Relaxed surfaces of K2MgTe2 (Ibam)

Miller indices refer to the conventional cell with roughly a = 7.5 Å, b = 14.2 Å, c = 7.0 Å. A slab's termination, or an adsorbate's site, needn't be the most stable one. Unless it was free, the lattice is the bulk crystal's, which may come from another functional.

A (010) slab (8 K, 4 Mg and 8 Te atoms), relaxed in r2SCAN+rVV10:
20
Lattice="6.9737 0 0 0 7.5065 0 0 0 26.6702" pbc="T T F"
K 3.487 1.324 7.846
K 0 6.182 7.846
Te 0 2.208 8.238
Te 3.487 5.298 8.238
Mg 1.743 3.753 9.805
Mg 5.23 3.753 9.805
Te 3.487 2.212 11.358
Te 0 5.294 11.358
K 0 1.285 11.836
K 3.487 6.221 11.836
K 3.487 2.468 14.834
K 0 5.039 14.834
Te 0 1.541 15.313
Te 3.487 5.965 15.313
Mg 1.743 0 16.865
Mg 5.23 0 16.865
Te 3.487 1.545 18.432
Te 0 5.961 18.432
K 0 2.429 18.824
K 3.487 5.078 18.824

A (110) slab (8 K, 4 Mg and 8 Te atoms), relaxed in r2SCAN+rVV10:
20
Lattice="6.9737 0 0 3.4868 7.9906 0 0 0 28.4615" pbc="T T F"
K 6.974 0.604 7.991
Te 3.487 0.613 8.827
K 6.974 5.091 9.786
Te 3.487 5.94 10.288
Mg 1.77 0.008 10.953
Mg 5.204 0.008 10.953
Te 6.974 2.114 11.52
K 3.487 2.981 12.057
Te 6.974 7.369 13.062
K 3.487 7.366 14.053
K 6.974 4.151 14.408
Te 3.487 4.148 15.399
K 3.487 0.545 16.405
Te 6.974 1.412 16.941
Mg 1.77 3.518 17.509
Mg 5.204 3.518 17.509
Te 6.974 5.577 18.174
K 3.487 6.425 18.675
Te 3.487 2.912 19.635
K 6.974 2.922 20.47

A (130) slab (12 K, 6 Mg and 12 Te atoms), relaxed in r2SCAN+rVV10:
30
Lattice="6.9737 0 0 3.4868 13.287 0 0 0 29.5955" pbc="T T F"
K 6.974 5.937 7.91
Te 3.487 6.077 8.731
Te 6.974 8.601 10.371
K 3.487 9.48 10.404
Mg 1.75 6.446 10.895
Mg 5.224 6.446 10.895
K 3.487 3.306 11.14
Te 6.974 4.298 11.177
K 6.974 11.645 11.952
Te 3.487 12.166 12.657
Te 3.487 6.907 13.038
K 6.974 7.473 13.903
Te 3.487 1.501 14.138
K 6.974 2.596 14.196
Mg 5.182 12.722 14.798
Mg 8.765 12.722 14.798
K 3.487 9.562 15.399
Te 6.974 10.657 15.457
K 3.487 4.685 15.692
Te 6.974 5.251 16.557
Te 3.487 13.279 16.939
K 3.487 0.513 17.643
Te 3.487 7.86 18.418
K 6.974 8.851 18.455
Mg 1.737 5.712 18.701
Mg 5.237 5.712 18.701
K 6.974 2.678 19.192
Te 3.487 3.557 19.225
Te 6.974 6.081 20.865
K 3.487 6.221 21.686

A (100) slab (12 K, 6 Mg and 12 Te atoms), relaxed in r2SCAN+rVV10:
30
Lattice="6.9737 0 0 0 14.1085 0 0 0 28.0159" pbc="T T F"
K 0 5.121 7.957
K 3.487 8.987 7.957
Te 3.487 5.523 8.7
Te 0 8.585 8.7
Mg 1.743 7.054 10.281
Mg 5.23 7.054 10.281
K 0 2.028 11.672
K 3.487 12.08 11.672
Te 0 5.486 11.805
Te 3.487 8.623 11.805
Te 3.487 1.519 12.434
Te 0 12.589 12.434
K 3.487 4.96 12.671
K 0 9.149 12.671
Mg 1.743 0 14.008
Mg 5.23 0 14.008
K 0 4.96 15.345
K 3.487 9.149 15.345
Te 0 1.519 15.582
Te 3.487 12.589 15.582
Te 3.487 5.486 16.211
Te 0 8.623 16.211
K 3.487 2.028 16.344
K 0 12.08 16.344
Mg 1.743 7.054 17.735
Mg 5.23 7.054 17.735
Te 0 5.523 19.316
Te 3.487 8.585 19.316
K 3.487 5.121 20.059
K 0 8.987 20.059
